Relaxed point defects in Be2CuAlHgTe5 (C222)

Each is one defect in a periodic cell, named by the atoms that it adds and removes. Nearby atoms may have rearranged, and its site needn't be the most stable one. Unless it was free, the lattice is the bulk crystal's, which may come from another functional.

One interstitial H atom (Al8Be16Cu8HHg8Te40, charge +1), loosely relaxed in r2SCAN:
81
Lattice="0 0 -12.0684 11.9291 0 -6.0342 2.9823 -14.8924 0" pbc="T T T"
Te 10.428 -1.347 -16.653
Te 13.209 -10.542 -16.538
Te 10.454 -7.444 -16.33
Al 8.942 -12.024 -15.101
Be 11.916 -9.001 -15.104
Be 8.952 -5.92 -15.102
Al 11.928 -2.901 -15.108
Be 8.944 -0.025 -15.095
Te 7.465 -7.458 -13.871
Te 10.615 -10.547 -13.689
Te 10.244 -4.359 -13.686
Te 4.271 -4.339 -13.671
Te 7.442 -13.555 -13.545
Te 13.396 -13.567 -13.545
Te 7.461 -1.35 -13.544
Cu 5.964 -12.067 -12.088
Cu 11.906 -12.084 -12.105
Hg 2.977 -8.977 -12.09
Hg 8.954 -8.978 -12.07
Hg 5.982 -5.889 -12.111
Hg 11.931 -5.898 -12.092
Cu 2.974 -2.815 -12.076
Cu 8.95 -2.831 -12.085
Be 5.961 -0.008 -12.084
Be 11.922 -0.017 -12.09
Te 4.487 -13.554 -10.626
Te 10.448 -13.564 -10.619
Te 4.46 -1.343 -10.616
Te 10.425 -1.346 -10.622
Te 13.188 -10.587 -10.462
Te 7.256 -10.543 -10.48
Te 1.686 -4.362 -10.488
Te 7.646 -4.349 -10.486
Te 4.483 -7.433 -10.323
Te 10.45 -7.446 -10.296
Al 2.915 -12.057 -9.12
Al 8.967 -11.992 -9.085
Be 11.919 -8.983 -9.052
Be 5.991 -8.934 -9.109
Be 2.998 -5.911 -9.075
Be 8.954 -5.904 -9.077
Al 5.96 -2.891 -9.066
Al 11.929 -2.89 -9.071
Be 2.959 -0.029 -9.08
Be 8.951 -0.007 -9.066
Te 1.503 -7.468 -7.853
Te 7.462 -7.438 -7.842
Te 13.418 -7.446 -7.843
Te 4.535 -10.434 -7.69
Te 4.264 -4.344 -7.653
Te 10.236 -4.342 -7.654
H 5.791 -11.74 -7.562
Te 10.623 -10.543 -7.637
Te 7.473 -13.59 -7.536
Te 13.412 -13.561 -7.516
Te 1.492 -1.349 -7.519
Te 7.454 -1.335 -7.513
Cu 11.924 -12.086 -6.06
Hg 5.987 -5.86 -6.085
Hg 11.923 -5.894 -6.068
Cu 8.943 -2.817 -6.05
Be 11.925 -0.015 -6.051
Cu 5.983 -12.099 -6.041
Hg 8.955 -8.962 -6.048
Cu 2.978 -2.82 -6.046
Be 5.989 -0.029 -5.99
Hg 2.805 -8.789 -5.813
Te 4.474 -13.563 -4.588
Te 10.46 -13.56 -4.572
Te 4.461 -1.353 -4.575
Te 7.268 -10.536 -4.458
Te 1.689 -4.354 -4.451
Te 7.656 -4.35 -4.445
Te 4.536 -7.395 -4.23
Al 2.988 -12.012 -3.016
Be 5.973 -8.991 -3.019
Be 2.984 -5.896 -3.015
Al 5.966 -2.897 -3.024
Be 2.992 -0.008 -3.025
Te 4.665 -10.54 -1.613
Te 1.5 -1.34 -1.487

One interstitial H atom (Al8Be16Cu8HHg8Te40, charge -1), loosely relaxed in r2SCAN:
81
Lattice="0 0 -12.0684 11.9291 0 -6.0342 2.9823 -14.8924 0" pbc="T T T"
Te 10.415 -1.361 -16.594
Te 13.221 -10.519 -16.488
Te 10.414 -7.414 -16.322
Be 11.932 -14.879 -15.054
Al 8.914 -12.008 -15.083
Be 11.907 -8.946 -15.106
Al 11.922 -2.908 -15.068
Be 8.908 -5.933 -15.046
Te 13.391 -7.437 -13.858
Te 7.408 -7.464 -13.821
Te 10.586 -10.494 -13.72
Te 4.271 -4.357 -13.637
Te 10.226 -4.362 -13.641
Te 7.44 -13.547 -13.503
Te 13.422 -13.533 -13.508
Te 7.462 -1.339 -13.517
Cu 5.9 -12.031 -12.122
Cu 11.881 -11.98 -12.127
Hg 3.042 -9.099 -12.144
Be 8.97 -14.884 -12.043
Hg 8.917 -9 -12.041
Hg 5.964 -5.894 -12.016
Hg 11.91 -5.921 -12.044
Cu 2.988 -2.81 -12.041
Cu 8.93 -2.822 -12.042
Be 0.019 -0.024 -11.992
Te 10.543 -1.364 -10.687
Te 4.496 -13.538 -10.583
Te 10.469 -13.507 -10.623
Te 4.483 -1.34 -10.584
Te 7.23 -10.56 -10.463
Te 13.142 -10.413 -10.514
Te 1.672 -4.353 -10.47
Te 7.614 -4.307 -10.423
Te 4.435 -7.481 -10.305
Te 10.386 -7.416 -10.255
H 13.525 -13.287 -10.225
Be 12.69 -14.228 -9.576
Be 6.001 -14.876 -9.064
Al 8.955 -12.015 -9.051
Be 5.948 -8.972 -9.055
Be 2.954 -5.937 -9.063
Al 2.969 -11.999 -9.045
Be 11.901 -8.918 -9.037
Be 8.91 -5.872 -9.03
Al 11.937 -2.876 -9.027
Al 5.94 -2.859 -8.937
Te 7.431 -7.437 -7.813
Te 13.411 -7.439 -7.784
Te 4.648 -10.524 -7.627
Te 10.626 -10.529 -7.632
Te 4.231 -4.398 -7.63
Te 10.207 -4.299 -7.62
Te 1.559 -1.364 -7.55
Te 7.45 -13.545 -7.487
Te 7.364 -1.348 -7.409
Te 13.419 -13.554 -7.319
Cu 5.977 -12.043 -6.05
Hg 11.896 -5.871 -6.056
Be 0.107 -0.039 -6.093
Cu 11.865 -12.038 -5.968
Hg 2.987 -8.951 -6.03
Hg 8.933 -8.988 -6.03
Hg 5.942 -5.899 -6.015
Cu 2.971 -2.858 -6.013
Cu 8.882 -2.803 -5.992
Be 5.915 -0.064 -5.987
Te 4.554 -13.592 -4.604
Te 10.412 -13.569 -4.535
Te 4.422 -1.374 -4.511
Te 7.245 -10.526 -4.429
Te 1.669 -4.368 -4.403
Te 7.634 -4.371 -4.398
Te 4.466 -7.442 -4.219
Al 2.687 -12.263 -3.243
Be 5.908 -9.021 -2.977
Be 2.969 -5.92 -2.987
Al 5.955 -2.9 -2.987
Be 2.985 -0.007 -2.99
Te 4.555 -10.66 -1.751
Te 1.495 -1.332 -1.434

One interstitial H atom (Al18Be36Cu18HHg18Te90, atomic moments summing to 0.7 μB), relaxed in r2SCAN:
181
Lattice="-8.9468 -14.8924 0 8.9468 -14.8924 0 0 0 18.1026" pbc="T T T"
Cu -0.006 -17.7 0
Be 2.967 -14.886 0.002
Hg -2.987 -9.008 0.014
Hg 2.972 -8.986 0.002
Be -2.969 -14.839 0.052
Cu -0.054 -12.095 0.052
Te -4.488 -16.281 1.42
Te -7.456 -13.577 1.449
Te 1.458 -16.209 1.47
Te 7.433 -16.242 1.455
Te 4.478 -13.548 1.463
Te -1.689 -25.43 1.583
Te -1.293 -19.241 1.592
Te 4.66 -19.234 1.597
Te -1.589 -13.453 1.574
Te -4.727 -10.526 1.579
Te 1.287 -10.541 1.595
Te 1.672 -4.359 1.591
Te -4.47 -22.337 1.783
Te 1.476 -22.3 1.764
Te -1.501 -7.447 1.789
Be -6.048 -15.042 2.948
Al -0.02 -26.916 2.99
Be -2.984 -23.873 3.014
Be 2.94 -23.852 2.965
Be -0.008 -20.797 3.012
Al -2.983 -17.79 3.006
Al 2.968 -17.764 3.005
Be 5.957 -14.898 3.009
Be -0.052 -14.84 2.997
Al 2.974 -11.999 3.016
Be 0 -8.976 3.013
Be -3.013 -5.929 3.015
Be 2.981 -5.914 3.009
Al -0.044 -2.929 3.004
Al -3.236 -11.876 3.306
Te 4.455 -22.364 4.236
Te -1.494 -22.334 4.244
Te 1.492 -7.443 4.241
Te 1.64 -25.405 4.386
Te -4.669 -19.245 4.427
Te 1.302 -19.246 4.427
Te 4.668 -10.542 4.435
Te -1.722 -4.371 4.434
Te -4.492 -13.892 4.508
Te -1.266 -10.52 4.472
Te -7.489 -16.295 4.558
Te -1.455 -16.271 4.564
Te 4.48 -16.231 4.565
Te 7.445 -13.559 4.557
Te 1.476 -13.549 4.566
H -4.365 -11.174 4.675
Cu -5.53 -11.871 5.684
Hg -2.98 -20.782 6.036
Hg 3.014 -20.776 6.022
Cu -5.965 -17.728 6.036
Cu 0.024 -17.73 6.043
Cu 5.982 -17.688 6.038
Be -8.9 -14.852 6.017
Be 2.983 -14.885 6.027
Cu 0.013 -12.07 6.048
Cu 5.973 -12.07 6.029
Hg 2.982 -8.982 6.032
Hg -2.89 -8.889 6.037
Hg 0.015 -5.88 6.019
Hg -0.011 -23.854 6.056
Be -2.942 -15.005 6.083
Te -7.323 -13.444 7.388
Te -4.473 -16.282 7.526
Te 1.492 -16.232 7.499
Te 7.485 -16.199 7.487
Te -1.478 -13.568 7.493
Te 4.487 -13.548 7.495
Te -1.682 -25.436 7.634
Te -1.283 -19.246 7.644
Te 4.688 -19.22 7.64
Te 1.303 -10.538 7.644
Te 1.696 -4.351 7.648
Te -4.594 -10.486 7.656
Te -4.464 -22.338 7.822
Te 1.515 -22.323 7.816
Te -1.45 -7.391 7.866
Al 0.051 -26.892 9.005
Be -5.941 -14.856 9.012
Be 5.98 -14.881 9.041
Al 0.015 -2.869 9.047
Be -2.974 -23.87 9.054
Be 2.986 -23.858 9.061
Be 0.011 -20.81 9.055
Al -2.971 -17.807 9.084
Al 2.994 -17.77 9.055
Be 0.006 -14.899 9.053
Al -2.956 -12.012 9.058
Al 2.99 -12.002 9.054
Be 0.014 -8.974 9.063
Be -2.975 -5.886 9.07
Be 2.988 -5.923 9.06
Te -1.489 -22.333 10.285
Te 4.478 -22.324 10.286
Te 1.502 -7.452 10.297
Te 1.695 -25.426 10.468
Te -4.673 -19.255 10.486
Te 1.304 -19.236 10.466
Te -1.281 -10.542 10.474
Te 4.678 -10.542 10.468
Te -1.676 -4.32 10.474
Te -7.427 -16.199 10.575
Te -1.475 -16.235 10.613
Te 4.496 -16.22 10.602
Te 1.484 -13.552 10.601
Te -4.469 -13.549 10.599
Te 7.477 -13.538 10.573
Hg 0 -23.877 12.072
Hg -2.971 -20.791 12.087
Hg 2.983 -20.782 12.075
Cu -5.968 -17.694 12.057
Cu 0.012 -17.715 12.074
Cu 5.966 -17.704 12.072
Be -8.937 -14.882 12.055
Be -2.977 -14.891 12.074
Be 2.985 -14.888 12.068
Cu -5.958 -12.067 12.062
Cu 0.007 -12.07 12.073
Cu 5.978 -12.078 12.056
Hg -2.98 -8.988 12.07
Hg 2.988 -9.003 12.079
Hg -0.002 -5.898 12.065
Te -4.482 -16.227 13.535
Te 1.481 -16.219 13.536
Te 7.448 -16.219 13.522
Te -7.443 -13.547 13.529
Te -1.482 -13.545 13.54
Te 4.482 -13.547 13.532
Te -1.69 -25.437 13.663
Te -1.294 -19.223 13.68
Te 4.669 -19.23 13.673
Te -4.669 -10.54 13.669
Te 1.293 -10.544 13.677
Te 1.685 -4.335 13.658
Te 1.493 -22.33 13.856
Te 4.477 -7.451 13.854
Te -1.49 -7.442 13.853
Al -0.004 -26.896 15.08
Be -2.986 -23.876 15.083
Be 2.982 -23.867 15.084
Be -0.003 -20.799 15.084
Al -2.98 -17.759 15.103
Al 2.977 -17.767 15.083
Be -5.963 -14.887 15.085
Be -0.005 -14.884 15.099
Be 5.96 -14.889 15.08
Al -2.984 -11.998 15.097
Al 2.974 -12.007 15.099
Be -0.006 -8.979 15.091
Be -2.988 -5.915 15.083
Be 2.98 -5.915 15.066
Al -0.008 -2.884 15.073
Te -1.5 -22.334 16.304
Te -4.475 -7.447 16.321
Te 1.49 -7.441 16.306
Te 1.677 -25.43 16.497
Te -4.672 -19.252 16.485
Te 1.285 -19.222 16.493
Te -1.291 -10.546 16.514
Te 4.664 -10.54 16.505
Te -1.692 -4.348 16.493
Te -7.455 -16.233 16.625
Te 4.474 -16.223 16.635
Te -4.485 -13.552 16.639
Te 7.442 -13.555 16.63
Te -1.49 -16.204 16.661
Te 1.462 -13.538 16.656
Hg -0.003 -23.865 18.092
Hg -2.985 -20.789 18.097
Hg 2.978 -20.767 18.08
Cu -5.988 -17.741 18.068
Cu 5.952 -17.718 18.088
Be 8.933 -14.903 18.09
Cu -5.985 -12.077 18.086
Cu 5.96 -12.07 18.094
Hg -0.016 -5.913 18.092
